Relaxed surfaces of HfTi2O6 (I41/amd)

Miller indices refer to the conventional cell with roughly a = 3.9 Å, c = 29.4 Å. A slab's termination, or an adsorbate's site, needn't be the most stable one. Unless it was free, the lattice is the bulk crystal's, which may come from another functional.

A (103) slab with H2O added as an adsorbate (2 H, 12 Hf, 73 O and 24 Ti atoms), relaxed in r2SCAN+rVV10 with the first 72 atoms held:
111
Lattice="7.6956 0 0 -1.9239 15.9028 0 0 0 24.6346" pbc="T T F"
O 0 0.271 6.329
O 3.848 0.271 6.329
O 1.924 5.189 6.303
O 5.772 5.189 6.303
O 0 10.601 6.391
O 3.848 10.601 6.391
O 0 7.622 6.873
O 3.848 7.622 6.873
O 1.924 2.235 7.134
O 5.772 2.235 7.134
Hf 1.924 6.988 7.12
Hf 5.772 6.988 7.12
O 1.924 12.658 7.13
O 5.772 12.658 7.13
Ti 0 1.754 7.32
Ti 3.848 1.754 7.32
Ti 0 12.203 7.275
Ti 3.848 12.203 7.275
O 0 14.201 7.54
O 3.848 14.201 7.54
Ti 1.924 4.063 7.731
Ti 5.772 4.063 7.731
O 0 3.747 7.779
O 3.848 3.747 7.779
O 1.924 9.031 7.822
O 5.772 9.031 7.822
Ti 0 9.445 7.801
Ti 3.848 9.445 7.801
Hf 1.924 14.754 7.758
Hf 5.772 14.754 7.758
O 1.924 5.927 8.723
O 5.772 5.927 8.723
O 0 0.752 8.801
O 3.848 0.752 8.801
O 0 11.226 8.771
O 3.848 11.226 8.771
O 1.924 3.588 9.847
O 5.772 3.588 9.847
O 0 8.964 9.843
O 3.848 8.964 9.843
O 1.924 14.393 9.814
O 5.772 14.393 9.814
Hf 1.924 5.488 10.735
Hf 5.772 5.488 10.735
Ti 0 10.697 10.733
Ti 3.848 10.697 10.733
Ti 0 0.226 10.794
Ti 3.848 0.226 10.794
O 1.924 0.602 10.796
O 5.772 0.602 10.796
O 1.924 11.062 10.792
O 5.772 11.062 10.792
O 0 6.01 10.905
O 3.848 6.01 10.905
O 0 12.607 11.23
O 3.848 12.607 11.23
O 0 2.113 11.339
O 3.848 2.113 11.339
Ti 1.924 2.489 11.34
Ti 5.772 2.489 11.34
O 1.924 7.555 11.343
O 5.772 7.555 11.343
Ti 0 7.92 11.401
Ti 3.848 7.92 11.401
Hf 1.924 13.13 11.4
Hf 5.772 13.13 11.4
O 1.924 4.224 12.321
O 5.772 4.224 12.321
O 0 9.654 12.291
O 3.848 9.654 12.291
O 1.924 15.03 12.288
O 5.772 15.03 12.288
O 1.924 1.976 13.332
O 5.768 1.979 13.334
O -0.021 7.39 13.369
O 3.849 7.39 13.37
O 1.922 12.69 13.447
O 5.766 12.705 13.402
O 1.928 9.617 14.232
Ti -0.063 9.205 14.285
Ti 3.773 9.203 14.282
O 5.775 9.58 14.283
Hf 1.92 3.882 14.379
Hf 5.767 3.884 14.381
Ti 1.921 14.523 14.399
Ti 5.768 14.574 14.403
O -0.003 14.879 14.361
O 3.846 14.881 14.361
O -0.005 4.453 14.581
O 3.844 4.456 14.579
Ti 1.934 0.969 14.81
Ti 5.757 0.97 14.811
Ti 0.008 6.448 14.885
Ti 3.851 6.449 14.886
O -0.002 0.494 14.996
O 3.846 0.486 14.985
O 1.917 5.976 15.04
Hf 5.764 11.648 14.997
O 5.767 5.99 15.059
Hf 1.918 11.615 15.131
O -0.028 10.992 15.222
O 3.863 10.988 15.229
O 1.926 2.461 15.8
O 5.763 2.462 15.801
O 0.041 8.075 15.752
O 3.767 8.071 15.754
O 5.767 13.433 15.828
O 1.92 13.449 15.86
H 1.146 9.599 16.962
H 2.671 9.605 16.987
O 1.905 10.201 17.028

A (103) slab (12 Hf, 72 O and 24 Ti atoms), relaxed in r2SCAN+rVV10 with the first 72 atoms held:
108
Lattice="7.6956 0 0 -1.9239 15.9028 0 0 0 24.6346" pbc="T T F"
O 0 0.271 6.329
O 3.848 0.271 6.329
O 1.924 5.189 6.303
O 5.772 5.189 6.303
O 0 10.601 6.391
O 3.848 10.601 6.391
O 0 7.622 6.873
O 3.848 7.622 6.873
O 1.924 2.235 7.134
O 5.772 2.235 7.134
Hf 1.924 6.988 7.12
Hf 5.772 6.988 7.12
O 1.924 12.658 7.13
O 5.772 12.658 7.13
Ti 0 1.754 7.32
Ti 3.848 1.754 7.32
Ti 0 12.203 7.275
Ti 3.848 12.203 7.275
O 0 14.201 7.54
O 3.848 14.201 7.54
Ti 1.924 4.063 7.731
Ti 5.772 4.063 7.731
O 0 3.747 7.779
O 3.848 3.747 7.779
O 1.924 9.031 7.822
O 5.772 9.031 7.822
Ti 0 9.445 7.801
Ti 3.848 9.445 7.801
Hf 1.924 14.754 7.758
Hf 5.772 14.754 7.758
O 1.924 5.927 8.723
O 5.772 5.927 8.723
O 0 0.752 8.801
O 3.848 0.752 8.801
O 0 11.226 8.771
O 3.848 11.226 8.771
O 1.924 3.588 9.847
O 5.772 3.588 9.847
O 0 8.964 9.843
O 3.848 8.964 9.843
O 1.924 14.393 9.814
O 5.772 14.393 9.814
Hf 1.924 5.488 10.735
Hf 5.772 5.488 10.735
Ti 0 10.697 10.733
Ti 3.848 10.697 10.733
Ti 0 0.226 10.794
Ti 3.848 0.226 10.794
O 1.924 0.602 10.796
O 5.772 0.602 10.796
O 1.924 11.062 10.792
O 5.772 11.062 10.792
O 0 6.01 10.905
O 3.848 6.01 10.905
O 0 12.607 11.23
O 3.848 12.607 11.23
O 0 2.113 11.339
O 3.848 2.113 11.339
Ti 1.924 2.489 11.34
Ti 5.772 2.489 11.34
O 1.924 7.555 11.343
O 5.772 7.555 11.343
Ti 0 7.92 11.401
Ti 3.848 7.92 11.401
Hf 1.924 13.13 11.4
Hf 5.772 13.13 11.4
O 1.924 4.224 12.321
O 5.772 4.224 12.321
O 0 9.654 12.291
O 3.848 9.654 12.291
O 1.924 15.03 12.288
O 5.772 15.03 12.288
O 1.927 1.965 13.333
O 5.773 1.964 13.332
O 0.014 7.392 13.364
O 3.854 7.392 13.364
O 1.926 12.693 13.411
O 5.773 12.694 13.414
Ti 0.028 9.175 14.33
Ti 3.877 9.176 14.33
O 1.922 9.588 14.31
O 5.77 9.592 14.308
Hf 1.926 3.868 14.378
Hf 5.773 3.869 14.378
Ti 1.925 14.557 14.403
Ti 5.773 14.557 14.404
O 0.001 14.874 14.356
O 3.85 14.874 14.357
O 0.003 4.423 14.586
O 3.85 4.423 14.588
Ti 1.926 0.963 14.814
Ti 5.774 0.964 14.814
Ti 0.011 6.42 14.863
Ti 3.859 6.42 14.864
O 0.002 0.483 14.999
O 3.85 0.482 15
O 1.927 5.962 15.016
O 5.775 5.961 15.011
Hf 1.927 11.632 15.014
Hf 5.775 11.634 15.017
O 0.002 10.997 15.257
O 3.85 10.997 15.258
O 0.008 8.022 15.744
O 3.865 8.022 15.745
O 1.927 2.448 15.805
O 5.776 2.448 15.804
O 1.925 13.431 15.831
O 5.773 13.433 15.833
